Relaxed point defects in Ba6ZrS8 (Fm-3m)

Each is one defect in a periodic cell, named by the atoms that it adds and removes. Nearby atoms may have rearranged, and its site needn't be the most stable one. Unless it was free, the lattice is the bulk crystal's, which may come from another functional.

S in place of one Ba atom (Ba23S33Zr4, charge +1, atomic moments summing to 0.7 μB), loosely relaxed in r2SCAN+rVV10:
60
Lattice="0 12.5183 0 -12.5183 0 0 0 0 12.5183" pbc="T T T"
Ba -9.467 3.12 0.038
Ba -3.053 3.113 0.037
S -6.257 6.259 2.612
S -0.005 12.44 2.558
Ba -0.002 9.45 3.008
Ba -9.472 0.044 3.118
Ba -3.056 0.039 3.107
Ba -6.258 3.077 3.073
S -3.182 3.147 3.142
Ba -9.3 6.232 3.094
Ba -3.213 6.224 3.089
S -9.412 9.359 3.118
Ba -6.26 9.43 3.068
S -3.109 9.354 3.113
S -9.338 3.155 3.151
S -6.262 12.504 3.618
S -12.517 6.003 3.699
S -12.501 3.976 3.964
S -12.508 3.71 5.989
Ba -9.291 3.105 6.229
Ba -3.204 3.091 6.219
S -2.53 6.249 6.245
S -0.002 8.939 6.218
Ba -9.347 9.41 6.233
Ba -3.18 9.395 6.229
S -6.264 9.861 6.225
S -8.896 12.517 6.248
Zr -6.263 12.49 6.221
S -3.631 12.508 6.24
S -6.249 2.617 6.254
S -9.985 6.261 6.252
Zr 0 6.507 6.501
S -0.004 6.221 8.932
S -6.26 12.484 8.854
S -3.127 9.354 9.35
Ba -0.001 3.011 9.445
S -9.412 3.123 9.354
Ba -6.259 3.072 9.425
S -3.107 3.115 9.351
Ba -9.347 6.238 9.403
Ba -3.179 6.232 9.39
S -9.395 9.359 9.355
Ba -6.259 9.376 9.372
Ba -0.004 9.424 9.422
Ba -9.367 12.501 9.387
Ba -3.152 12.494 9.382
S 0 12.473 9.817
S -6.262 6.229 9.859
S 0 2.559 12.435
S -6.26 3.619 12.499
S -8.894 6.249 12.511
Zr -6.262 6.224 12.487
S -3.63 6.247 12.501
S -6.255 8.858 12.479
Ba -9.366 9.393 12.496
Ba -3.149 9.385 12.49
S 0 9.818 12.47
S -9.883 12.499 12.494
S -2.638 12.492 12.489
Zr -0.001 12.516 12.514

S in place of one Ba atom (Ba23S33Zr4, charge +5, atomic moments summing to 0.6 μB), relaxed in r2SCAN+rVV10:
60
Lattice="0 12.5183 0 -12.5183 0 0 0 0 12.5183" pbc="T T T"
S -9.958 0.011 0.044
Ba -9.339 3.178 0.048
S -2.454 12.485 0.016
Ba -3.243 3.122 0.091
S -6.314 3.599 0.092
S -8.9 6.252 0.054
S -0.025 2.662 0.288
S -0.355 1.237 1.68
S -6.233 6.278 2.656
Ba -12.506 9.048 3.014
Ba -3.201 6.189 3.1
Ba -9.193 6.386 3.149
Ba -6.22 9.441 3.093
S -3.012 9.408 3.101
S -9.472 9.473 3.122
Ba -9.411 0.01 3.204
Ba -3.273 0.052 3.168
S -3.244 3.134 3.18
Ba -6.242 3.178 3.216
S -10.157 3.294 3.33
S -6.361 0.061 3.59
S -12.41 5.826 3.564
S -12.178 3.793 3.798
S -12.431 3.544 5.812
Ba -3.195 3.075 6.242
S -9.941 6.202 6.233
S -2.47 6.19 6.215
S -12.494 8.848 6.156
Ba -3.179 9.342 6.237
S -6.259 9.888 6.216
S -3.65 12.478 6.236
S -8.923 0.016 6.257
S -6.255 2.62 6.303
Ba -9.324 9.394 6.275
Zr -6.275 12.483 6.277
Ba -9.242 3.108 6.442
Zr -12.483 6.405 6.445
S -12.496 6.135 8.878
S -6.24 12.473 8.862
Ba -12.502 9.298 9.332
Ba -6.239 9.328 9.35
Ba -3.175 12.461 9.33
S -3.063 3.072 9.42
Ba -9.317 6.25 9.427
Ba -3.186 6.208 9.37
S -3.084 9.342 9.366
S -9.4 9.362 9.385
Ba -9.281 12.473 9.383
S -9.453 3.104 9.503
Ba -6.232 3.071 9.468
Ba -0.014 3.053 9.537
S -12.48 12.464 9.696
S -6.254 6.198 9.922
Zr -12.411 12.227 12.132
S -3.622 6.222 12.506
Zr -6.245 6.253 12.509
S -6.224 8.854 12.5
Ba -3.166 9.319 12.48
Ba -9.261 9.383 12.488
S -12.463 9.812 12.495

S in place of one Ba atom (Ba23S33Zr4, charge -1, atomic moments summing to 0.6 μB), loosely relaxed in r2SCAN+rVV10:
60
Lattice="0 12.5183 0 -12.5183 0 0 0 0 12.5183" pbc="T T T"
Ba -9.471 3.174 0.03
Ba -3.072 3.177 0.028
Zr -6.271 6.27 0.015
Ba -9.395 9.426 0.021
Ba -3.139 9.428 0.021
S -0.009 9.986 0.052
S -6.268 6.289 2.612
S -12.508 12.32 2.569
S -9.329 3.138 3.08
S -3.216 3.149 3.079
Ba -6.272 3.15 3.105
Ba -9.464 6.198 3.12
Ba -3.069 6.205 3.118
S -9.397 9.411 3.138
Ba -6.26 9.392 3.142
S -3.125 9.422 3.137
Ba -9.438 0.084 3.162
Ba -3.066 0.097 3.161
Ba -0.002 9.222 3.187
S -6.255 0 3.629
S -0.007 6.254 3.71
S -12.509 1.026 4.179
Ba -9.522 3.102 6.148
Ba -3.022 3.115 6.149
Zr -6.265 0.035 6.228
S -6.268 2.625 6.239
S -0.012 3.726 6.332
S -9.883 6.269 6.27
S -2.653 6.275 6.271
Zr -0.009 6.267 6.259
S -0.002 8.954 6.311
Ba -9.38 9.381 6.259
Ba -3.143 9.389 6.256
S -6.262 9.893 6.268
S -8.882 12.506 6.257
S -3.644 12.515 6.253
S -6.264 0.027 8.893
S -0.009 6.303 8.952
Ba -6.267 3.181 9.343
Ba -9.339 0.036 9.356
Ba -3.189 0.04 9.353
S -9.394 3.144 9.353
S -3.14 3.148 9.354
Ba -0.009 3.212 9.374
Ba -9.384 6.264 9.379
Ba -3.151 6.267 9.377
S -9.395 9.414 9.401
Ba -6.265 9.413 9.392
S -3.133 9.418 9.399
Ba -0.005 9.358 9.413
S -0.006 0.007 9.7
S -6.266 6.306 9.881
Zr -0.012 0.076 12.176
S -9.929 0.031 12.461
S -2.606 0.03 12.463
S -0.01 2.543 12.451
S -6.272 3.673 12.476
S -8.905 6.301 12.508
S -3.637 6.306 12.505
S -6.266 8.932 12.517

S in place of one Ba atom (Ba23S33Zr4, charge -3, atomic moments summing to 0.6 μB), relaxed in r2SCAN+rVV10:
60
Lattice="0 12.5183 0 -12.5183 0 0 0 0 12.5183" pbc="T T T"
S -0.062 12.505 2.491
S -6.284 6.327 2.565
S -3.243 3.198 3.047
Ba -3.046 0.137 3.085
Ba -9.61 0.16 3.148
S -9.329 3.198 3.053
Ba -6.291 3.176 3.066
Ba -9.517 6.251 3.08
Ba -3.054 6.252 3.065
S -3.173 9.447 3.077
S -9.413 9.464 3.086
Ba -6.294 9.458 3.083
Ba -0.037 9.483 3.099
S -6.229 0.048 3.566
S -0.028 6.451 3.61
S -8.685 0.015 6.127
Ba -9.599 3.076 6.119
Ba -3.053 3.191 6.108
S -0.083 3.844 6.141
S -3.561 0.047 6.22
Zr -6.163 0.088 6.19
S -6.241 2.689 6.205
S -2.72 6.343 6.213
Zr -0.019 6.311 6.165
S -9.888 6.356 6.208
S -0.071 8.979 6.231
Ba -3.147 9.433 6.197
Ba -9.509 9.539 6.214
S -6.263 9.916 6.207
S -11.296 0.453 6.711
S -6.266 0.036 8.846
S -0.012 6.253 8.874
Ba -12.479 2.934 9.095
Ba -9.498 0.051 9.228
S -3.118 3.145 9.308
S -9.355 3.192 9.342
Ba -6.258 3.164 9.323
Ba -9.426 6.284 9.313
Ba -3.104 6.261 9.33
S -9.393 9.423 9.344
Ba -6.285 9.427 9.32
S -3.16 9.408 9.34
Ba -0.014 9.389 9.333
Ba -3.157 0.03 9.366
S -6.266 6.305 9.826
S -0.109 12.418 9.914
S -0.01 2.599 12.256
S -6.268 3.691 12.445
S -9.893 0.034 12.456
S -2.724 0.037 12.479
Zr -0.025 0.069 12.481
Ba -9.523 3.179 12.512
Ba -3.004 3.194 12.508
S -8.911 6.317 12.458
Zr -6.282 6.29 12.482
S -3.645 6.318 12.456
S -6.282 8.953 12.456
Ba -3.145 9.441 12.483
Ba -9.421 9.456 12.479
S -0.025 9.832 12.474

S in place of one Zr atom (Ba24S33Zr3, charge -2), loosely relaxed in r2SCAN+rVV10:
60
Lattice="0 12.5183 0 -12.5183 0 0 0 0 12.5183" pbc="T T T"
S -8.942 0.025 0.02
Ba -9.428 3.09 0.014
S -12.492 3.573 0.034
S -6.217 3.657 -0.001
Zr -6.285 6.246 -0.001
S -8.856 6.29 0.004
S -0.001 9.401 0.046
Ba -9.366 9.494 0.012
S -6.255 6.266 2.635
Ba -9.434 0.012 3.086
Ba -12.508 3.096 3.097
Ba -6.262 3.104 3.097
S -3.15 3.126 3.12
Ba -9.435 6.269 3.095
Ba -3.086 6.253 3.074
S -9.383 9.378 3.144
Ba -6.275 9.428 3.082
S -3.151 9.386 3.075
Ba -3.008 0.001 3.179
S -9.366 3.159 3.158
Ba -12.515 9.497 3.18
S -12.499 0.032 3.598
S -6.22 0.004 3.653
S -0.007 6.297 3.678
Ba -3.093 3.087 6.245
S -2.681 6.234 6.227
Ba -3.158 9.364 6.207
S -6.295 9.858 6.237
Zr -6.297 12.515 6.234
S -3.654 12.491 6.244
S -8.869 0.004 6.294
S -6.258 2.635 6.263
Ba -9.436 3.1 6.265
S -0.012 3.664 6.306
Zr -0.007 6.248 6.251
S -9.891 6.273 6.272
S -0.043 8.874 6.293
Ba -9.452 9.435 6.255
S -0.052 6.281 8.88
S -6.266 12.494 8.869
S -3.215 9.328 9.318
Ba -3.19 12.462 9.301
S -9.397 3.134 9.376
Ba -6.283 3.089 9.426
S -3.155 3.078 9.377
Ba -3.172 6.214 9.351
Ba -9.456 6.254 9.44
Ba -0.072 9.348 9.389
S -9.453 9.385 9.381
Ba -6.324 9.372 9.374
Ba -9.362 0.006 9.504
Ba -0.006 3.207 9.507
S -0.056 0.038 9.573
S -6.299 6.24 9.855
S -0.824 11.68 11.656
Ba -3.013 3.209 12.515
S -3.647 6.266 12.477
S -6.24 8.874 12.489
Ba -3.137 9.319 12.457
S -2.707 12.508 12.452

S in place of one Zr atom (Ba24S33Zr3, charge -4), relaxed in r2SCAN+rVV10:
60
Lattice="0 12.5183 0 -12.5183 0 0 0 0 12.5183" pbc="T T T"
S -4.243 0.013 0.004
S -2.123 12.503 0.004
S -6.219 6.25 2.651
Ba -12.48 3.054 3.055
S -9.329 3.143 3.143
Ba -6.223 3.069 3.071
S -3.113 3.135 3.135
Ba -9.411 6.253 3.068
Ba -3.037 6.254 3.072
S -9.332 9.364 3.14
Ba -6.226 9.436 3.068
S -3.116 9.373 3.134
Ba -12.484 9.455 3.052
Ba -9.405 12.514 3.069
Ba -3.034 12.514 3.074
S -12.459 12.513 3.547
S -12.484 6.255 3.654
S -6.212 12.512 3.668
Zr -12.481 6.252 6.245
Ba -9.413 9.436 6.249
S -6.219 2.654 6.253
Ba -9.417 3.062 6.251
Ba -3.039 3.073 6.253
S -12.487 3.661 6.254
S -9.816 6.252 6.251
S -2.634 6.253 6.253
S -12.483 8.844 6.251
Ba -3.035 9.437 6.253
S -6.22 9.842 6.251
S -8.803 12.508 6.255
Zr -6.219 12.509 6.254
S -3.609 12.514 6.26
S -12.486 6.254 8.838
S -6.215 12.506 8.843
S -12.467 12.516 8.961
S -9.334 3.142 9.362
Ba -6.228 3.066 9.439
S -3.115 3.133 9.374
Ba -9.414 6.252 9.437
Ba -3.041 6.254 9.433
S -9.336 9.363 9.361
Ba -6.23 9.427 9.427
S -3.12 9.375 9.373
Ba -9.41 12.512 9.435
Ba -3.038 12.512 9.445
Ba -12.484 3.057 9.451
Ba -12.489 9.454 9.451
S -6.219 6.249 9.842
Ba -9.406 3.069 12.513
Ba -3.034 3.065 12.514
S -12.461 3.529 12.511
S -6.214 3.662 12.514
S -8.806 6.251 12.512
Zr -6.22 6.25 12.506
S -3.609 6.252 12.511
S -6.215 8.839 12.507
S -12.465 8.993 12.51
Ba -9.408 9.436 12.511
Ba -3.044 9.443 12.512
S -8.966 12.512 12.511

S in place of one Zr atom (Ba24S33Zr3, charge -1, atomic moments summing to 0.6 μB), relaxed in r2SCAN+rVV10:
60
Lattice="0 12.5183 0 -12.5183 0 0 0 0 12.5183" pbc="T T T"
Ba -9.429 3.073 0.005
S -6.272 6.25 2.62
S -9.384 3.138 3.138
Ba -6.286 3.1 3.082
S -3.165 3.116 3.103
Ba 0.001 3.075 3.091
Ba -9.445 6.243 3.073
Ba -3.115 6.25 3.091
S -9.388 9.358 3.132
Ba -6.282 9.399 3.091
S -3.16 9.384 3.098
Ba -0.003 9.442 3.135
Ba -9.45 12.514 3.065
Ba -3.049 12.511 3.197
S -0.017 12.51 3.382
S -6.242 12.509 3.64
S -0.024 6.261 3.661
S -6.281 2.621 6.24
Ba -9.442 3.095 6.234
Ba -3.139 3.132 6.228
S -9.905 6.249 6.247
Zr -0.012 6.241 6.225
S -2.68 6.252 6.233
Ba -9.428 9.396 6.238
Ba -3.143 9.371 6.223
S -6.279 9.868 6.242
Zr -6.317 12.506 6.209
S -3.646 12.511 6.244
S -0.034 3.634 6.287
S -0.029 8.866 6.283
S -8.887 12.505 6.275
S -0.042 6.259 8.871
S -6.278 12.508 8.877
Ba -3.261 12.513 9.261
S -9.423 3.112 9.355
Ba -6.297 3.129 9.386
S -3.158 3.098 9.367
Ba -9.431 6.247 9.406
Ba -3.168 6.246 9.353
Ba -0.015 9.28 9.408
S -9.425 9.382 9.359
Ba -6.3 9.369 9.378
S -3.154 9.402 9.369
Ba -0.021 3.232 9.457
Ba -9.327 12.507 9.468
S -6.288 6.252 9.846
S -0.114 12.497 10.052
S -0.43 12.401 12.105
S -2.486 12.503 12.41
Ba -3.068 3.235 12.506
S -0.007 3.42 12.515
S -6.235 3.636 12.49
Zr -6.298 6.244 12.514
S -8.863 6.261 12.494
S -3.65 6.265 12.478
S -6.235 8.866 12.489
Ba -3.112 9.288 12.508
S -0.01 9.314 12.512
Ba -9.385 9.441 12.516
S -9.135 12.509 12.5

S in place of one Zr atom (Ba24S33Zr3, charge -3, atomic moments summing to 0.6 μB), relaxed in r2SCAN+rVV10:
60
Lattice="0 12.5183 0 -12.5183 0 0 0 0 12.5183" pbc="T T T"
Ba -3.064 9.39 0.006
S -2.036 12.506 -0.001
S -6.219 6.252 2.652
Ba -12.486 3.071 3.077
S -9.344 3.138 3.138
Ba -6.232 3.083 3.083
S -3.113 3.122 3.123
Ba -3.05 6.249 3.084
Ba -9.395 6.254 3.077
Ba -12.484 9.427 3.083
S -9.343 9.366 3.141
Ba -6.234 9.426 3.078
S -3.115 9.373 3.135
Ba -9.381 12.51 3.068
Ba -3.05 12.503 3.116
S -12.475 12.506 3.524
S -12.483 6.249 3.656
S -6.21 12.514 3.661
S -12.487 3.655 6.246
S -9.824 6.253 6.248
S -2.626 6.251 6.249
S -6.221 9.852 6.25
S -6.22 2.65 6.251
Ba -9.403 3.073 6.255
Ba -3.052 3.085 6.251
Zr -12.477 6.252 6.254
S -12.484 8.85 6.252
Ba -9.401 9.429 6.254
Ba -3.049 9.421 6.259
S -8.812 12.51 6.251
Zr -6.229 12.511 6.255
S -3.609 12.512 6.255
S -6.214 12.508 8.849
S -12.486 6.257 8.852
S -12.48 0.002 8.977
Ba -3.056 0.004 9.397
Ba -12.486 3.083 9.415
S -9.344 3.14 9.369
Ba -6.233 3.077 9.424
S -3.115 3.134 9.375
Ba -9.402 6.253 9.426
Ba -3.052 6.257 9.414
Ba -12.488 9.432 9.424
S -9.347 9.369 9.37
Ba -6.236 9.42 9.417
S -3.116 9.385 9.387
Ba -9.382 12.514 9.436
S -6.219 6.251 9.858
S -4.128 0.001 12.514
Ba -9.382 3.066 12.512
Ba -3.063 3.113 12.505
S -12.485 3.503 12.502
S -6.218 3.656 12.512
S -8.816 6.253 12.51
Zr -6.231 6.252 12.514
S -3.609 6.252 12.508
S -6.216 8.848 12.505
S -12.487 9.015 12.515
Ba -9.384 9.439 12.517
S -8.997 12.514 12.51

Ba in place of one S atom (Ba25S31Zr4, charge +2, atomic moments summing to 0.6 μB), loosely relaxed in r2SCAN+rVV10:
60
Lattice="0 12.5183 0 -12.5183 0 0 0 0 12.5183" pbc="T T T"
S 0.001 2.521 0.002
S -6.272 3.441 0.007
Zr -6.27 6.222 0.001
S -3.673 6.258 -0.001
Ba -9.429 9.314 0.005
Ba -3.111 9.277 0.008
Ba -6.187 12.507 0.017
S -2.984 12.507 0.007
Zr -0.471 12.516 0.001
S -0.021 0.007 2.528
S -6.291 6.27 2.577
S -9.409 3.106 3.111
S -3.159 3.111 3.12
Ba -0.03 3.144 3.127
Ba -9.426 6.257 3.149
Ba -3.142 6.254 3.138
S -9.418 9.402 3.124
S -3.154 9.394 3.132
Ba -0.032 9.377 3.124
Ba -6.278 3.205 3.199
Ba -6.281 9.338 3.172
Ba -9.442 12.513 3.193
Ba -3.098 12.508 3.254
S -6.278 0.015 3.396
S -0.023 6.261 3.631
S -6.294 9.946 6.248
S -8.892 0.004 6.257
S -3.707 0.003 6.261
S -6.291 2.567 6.267
Ba -9.431 3.165 6.256
Ba -3.143 3.16 6.255
S -0.026 3.62 6.259
S -9.914 6.264 6.256
S -2.665 6.26 6.259
Zr -0.036 6.256 6.261
S -0.026 8.892 6.258
Ba -9.431 9.36 6.262
Ba -3.146 9.361 6.263
Zr -6.284 12.514 6.287
S -0.024 6.26 8.889
S -6.278 12.511 9.07
Ba -9.44 0.004 9.321
Ba -3.096 0.003 9.272
Ba -6.28 3.184 9.342
Ba -6.278 9.312 9.323
S -9.417 3.114 9.397
S -3.152 3.122 9.388
Ba -0.03 3.145 9.389
Ba -9.427 6.262 9.365
Ba -3.14 6.263 9.379
S -9.409 9.414 9.406
S -3.159 9.404 9.397
Ba -0.031 9.376 9.392
S -6.29 6.25 9.939
S -0.017 12.516 9.994
Ba -9.422 3.216 12.513
Ba -3.101 3.239 12.513
S -8.911 6.263 12.515
S -6.281 9.128 12.505
S -0.016 9.98 12.512

Ba in place of one S atom (Ba25S31Zr4, charge +4), loosely relaxed in r2SCAN+rVV10:
60
Lattice="0 12.5183 0 -12.5183 0 0 0 0 12.5183" pbc="T T T"
S -2.986 -0.001 0.001
S -12.51 2.489 0
Ba -9.479 3.346 -0.001
S -6.305 3.363 0.003
Zr -6.277 6.24 0
S -8.889 6.256 0.001
S -3.741 6.257 0.001
S -6.303 9.184 0.001
S -12.507 10.03 0.001
S -12.508 0 2.488
S -6.3 6.259 2.552
S -9.406 3.082 3.082
S -3.153 3.113 3.111
S -9.404 9.436 3.083
S -3.152 9.406 3.112
Ba -6.274 3.203 3.2
Ba -0.027 3.155 3.155
Ba -9.433 6.26 3.178
Ba -3.146 6.259 3.17
Ba -6.273 9.315 3.197
Ba -0.026 9.363 3.154
Ba -9.482 0 3.35
Ba -3.075 0 3.272
S -6.302 0.002 3.374
S -0.024 6.26 3.624
Zr -6.276 0.001 6.217
S -8.886 0 6.259
S -3.739 0.001 6.256
S -6.299 2.552 6.257
Ba -9.431 3.179 6.259
Ba -3.146 3.169 6.259
S -0.025 3.623 6.26
S -9.907 6.259 6.258
S -2.655 6.258 6.259
Zr -0.034 6.26 6.259
S -0.023 8.896 6.257
Ba -9.431 9.34 6.259
Ba -3.144 9.349 6.259
S -6.299 9.968 6.257
S -0.026 6.258 8.893
Ba -9.469 -0.001 9.172
S -6.303 0 9.2
Ba -3.082 0 9.244
Ba -6.273 3.196 9.317
Ba -9.431 6.26 9.339
Ba -3.147 6.259 9.349
Ba -6.273 9.323 9.321
S -9.406 3.085 9.434
S -3.152 3.113 9.406
Ba -0.027 3.153 9.364
S -9.407 9.433 9.433
S -3.15 9.405 9.404
Ba -0.026 9.364 9.363
S -12.506 0.001 10.03
S -6.299 6.259 9.968
Zr -0.501 0 12.517
Ba -3.078 3.272 12.517
Ba -9.472 9.17 12.517
Ba -3.08 9.244 12.517
Ba -6.057 12.511 12.506

Ba in place of one S atom (Ba25S31Zr4, charge -2), loosely relaxed in r2SCAN+rVV10:
60
Lattice="0 12.5183 0 -12.5183 0 0 0 0 12.5183" pbc="T T T"
Zr -12.501 0.02 0.011
Ba -3.13 3.129 0.009
Zr -6.274 6.243 0.011
Ba -9.389 9.388 0.008
Ba -3.13 9.389 0.006
S -6.246 6.274 2.615
S -0.014 12.504 2.614
Ba -3.126 0.01 3.126
Ba -9.378 3.138 3.147
Ba -6.226 3.125 3.128
S -3.131 3.129 3.129
Ba -0.035 3.136 3.117
Ba -3.131 6.249 3.126
Ba -9.395 6.294 3.127
Ba -12.507 9.392 3.127
S -9.389 9.388 3.129
Ba -6.269 9.389 3.126
S -3.129 9.389 3.127
Ba -9.382 12.483 3.119
S -0.016 6.279 3.634
S -6.24 12.503 3.631
Zr -6.273 0.015 6.238
Ba -3.125 3.13 6.246
Zr -12.501 6.246 6.241
Ba -9.39 9.394 6.246
Ba -3.127 9.391 6.247
S -6.24 2.625 6.273
Ba -9.383 3.135 6.282
S -0.013 3.641 6.27
S -9.892 6.277 6.271
S -2.65 6.264 6.26
S -0.002 8.912 6.257
S -6.254 9.867 6.261
S -8.878 12.506 6.272
S -3.607 12.517 6.258
S -0.004 6.264 8.906
S -6.253 12.515 8.904
Ba -9.388 0.009 9.384
Ba -3.128 0.009 9.384
Ba -12.507 3.129 9.384
S -9.389 3.128 9.376
Ba -6.269 3.129 9.389
S -3.129 3.129 9.385
Ba -9.389 6.25 9.388
Ba -3.128 6.251 9.386
Ba -12.508 9.389 9.383
S -9.388 9.389 9.386
Ba -6.268 9.39 9.387
S -3.129 9.389 9.386
S -6.253 6.266 9.862
S -0.002 12.514 9.863
S -0.017 2.628 12.495
Ba -9.394 3.126 12.475
S -6.245 3.639 12.501
S -8.878 6.274 12.501
S -3.606 6.265 12.51
S -6.254 8.911 12.51
S -0.005 9.871 12.51
S -9.892 12.501 12.496
S -2.649 12.513 12.51

Ba in place of one S atom (Ba25S31Zr4, charge +3, atomic moments summing to 0.2 μB), relaxed in r2SCAN+rVV10:
60
Lattice="0 12.5183 0 -12.5183 0 0 0 0 12.5183" pbc="T T T"
S 0 2.509 0.004
Ba -9.492 3.204 0.012
Ba -3.029 3.258 0.012
Zr -6.298 5.965 0.008
S -8.87 6.23 0
Ba -9.407 9.281 0.006
Ba -3.145 9.278 0.004
S -0.014 9.989 0.003
Zr -0.436 12.494 0.02
S -6.296 6.264 2.536
S -0.009 12.511 2.524
S -6.282 0.043 3.034
S -9.411 3.106 3.113
S -3.155 3.121 3.119
S -9.416 9.401 3.114
Ba -6.277 9.391 3.129
S -3.149 9.392 3.124
Ba -0.025 9.367 3.147
Ba -0.024 3.134 3.166
Ba -6.279 3.169 3.231
Ba -9.43 6.257 3.156
Ba -3.155 6.262 3.164
Ba -9.407 12.51 3.237
Ba -3.136 12.513 3.243
S -0.031 6.251 3.63
S -3.744 -0.001 6.271
S -6.294 2.551 6.268
Ba -9.445 3.146 6.263
Ba -3.14 3.154 6.261
S -0.032 3.616 6.268
S -9.913 6.252 6.264
S -2.666 6.251 6.265
Zr -0.033 6.261 6.256
S -0.03 8.887 6.264
Ba -9.429 9.359 6.259
Ba -3.153 9.352 6.256
S -6.294 9.979 6.259
S -8.867 12.515 6.287
Zr -6.296 12.509 6.536
S -0.034 6.247 8.898
S -6.271 0.016 9.074
Ba -6.283 3.237 9.28
Ba -9.49 12.504 9.312
Ba -3.037 12.505 9.265
S -9.403 3.097 9.421
S -3.169 3.103 9.417
Ba -0.026 3.146 9.368
Ba -9.445 6.254 9.37
Ba -3.144 6.257 9.362
Ba -6.281 9.297 9.356
S -9.413 9.402 9.411
S -3.156 9.397 9.397
Ba -0.026 9.351 9.382
S -6.297 6.254 9.972
S -0.001 12.511 10.007
S -2.928 0.017 12.504
Ba -6.14 0.053 12.482
S -6.271 3.438 12.505
S -3.75 6.25 12.517
S -6.29 9.514 12.478

Ba in place of one Zr atom (Ba25S32Zr3, charge -2), relaxed in r2SCAN+rVV10:
60
Lattice="0 12.5183 0 -12.5183 0 0 0 0 12.5183" pbc="T T T"
S -6.261 3.653 0
S -8.864 6.259 0
Ba -3.136 9.386 0.003
S -6.264 6.257 2.645
Ba -9.385 0.001 3.13
Ba -12.515 3.135 3.132
S -9.376 3.142 3.139
Ba -6.262 3.108 3.105
S -3.143 3.142 3.139
Ba -9.414 6.256 3.106
Ba -3.109 6.266 3.106
S -9.376 9.375 3.139
Ba -6.253 9.412 3.105
S -3.145 9.374 3.14
Ba -0.009 9.382 3.131
Ba -3.138 12.509 3.13
S -0.001 -0.001 3.176
S -6.261 0.002 3.649
S -0.001 6.259 3.645
Zr 0 6.259 6.249
Ba -3.11 9.41 6.248
S -3.653 0.003 6.258
S -6.26 2.648 6.255
Ba -9.414 3.106 6.258
Ba -3.111 3.11 6.257
S -0.004 3.653 6.259
S -9.869 6.261 6.257
S -2.651 6.257 6.26
S 0 8.865 6.259
Ba -9.413 9.411 6.255
S -6.264 9.866 6.259
S -8.865 12.516 6.258
Zr -6.26 12.516 6.253
S -0.004 6.259 8.853
S -6.26 12.517 8.857
S -0.001 -0.001 9.329
Ba -9.386 0.005 9.384
Ba -3.136 0 9.385
Ba -12.514 3.133 9.384
S -9.375 3.143 9.37
Ba -6.264 3.107 9.409
S -3.144 3.143 9.371
Ba -9.414 6.254 9.41
Ba -3.112 6.258 9.407
S -9.376 9.374 9.371
Ba -6.26 9.41 9.408
S -3.144 9.375 9.371
Ba -0.001 9.385 9.385
S -6.261 6.261 9.865
S -9.337 -0.001 12.516
S -3.177 0 12.516
Ba -9.387 3.132 12.51
Ba -3.136 3.132 12.512
S -0.002 3.178 12.516
Zr -6.259 6.258 12.514
S -3.652 6.259 12.514
S -6.263 8.864 12.514
S -0.001 9.337 12.516
Ba -9.388 9.386 12.513
Ba -12.517 12.517 12.511

Zr in place of one S atom (Ba24S31Zr5, charge +2, atomic moments summing to 1.2 μB), relaxed in r2SCAN+rVV10:
60
Lattice="0 12.5183 0 -12.5183 0 0 0 0 12.5183" pbc="T T T"
Ba -3.052 3.217 0.004
Ba -9.415 9.29 -0.001
Ba -3.24 9.361 0.027
S -3.149 0.059 0.067
S -6.341 10.135 0.132
Zr -5.84 0.127 0.153
S -6.278 6.217 2.504
S -12.512 12.505 2.484
Ba -9.407 12.491 3.038
Ba -12.515 3.138 3.133
S -9.394 3.09 3.086
Ba -6.247 3.121 3.123
S -3.117 3.128 3.129
Ba -9.417 6.221 3.128
Ba -3.13 6.247 3.148
Ba -6.267 9.306 3.146
S -9.401 9.368 3.095
S -3.148 9.382 3.144
Ba -0.018 9.363 3.13
Ba -3.047 0.003 3.226
S -6.198 12.492 3.167
S -0.014 6.254 3.624
Zr -6.263 12.502 5.674
S -8.829 12.507 6.139
S -6.28 2.503 6.218
Ba -9.42 3.13 6.216
Ba -3.133 3.148 6.249
S -9.889 6.252 6.249
Ba -9.422 9.366 6.238
S -0.017 3.624 6.251
S -2.648 6.261 6.261
Zr -0.023 6.259 6.258
S -0.023 8.893 6.256
Ba -3.151 9.373 6.277
S -6.291 10.008 6.291
S -3.765 12.517 6.263
S -0.026 6.257 8.889
Ba -6.273 3.144 9.306
Ba -9.428 12.517 9.279
Ba -3.255 0.026 9.367
S -9.407 3.096 9.364
S -3.154 3.141 9.383
Ba -0.024 3.131 9.362
Ba -9.424 6.24 9.365
Ba -3.154 6.276 9.373
S -9.423 9.404 9.404
S -3.197 9.411 9.411
Ba -0.059 9.384 9.382
Ba -6.298 9.5 9.498
S -0.094 12.508 9.949
S -6.291 6.289 10.005
S -6.364 0.133 10.168
S -12.514 2.49 12.503
Ba -9.408 3.038 12.488
S -6.202 3.19 12.494
Zr -6.265 5.69 12.502
S -8.829 6.149 12.506
S -3.763 6.261 12.515
S -0.078 9.954 12.506
Zr -0.589 12.496 12.499
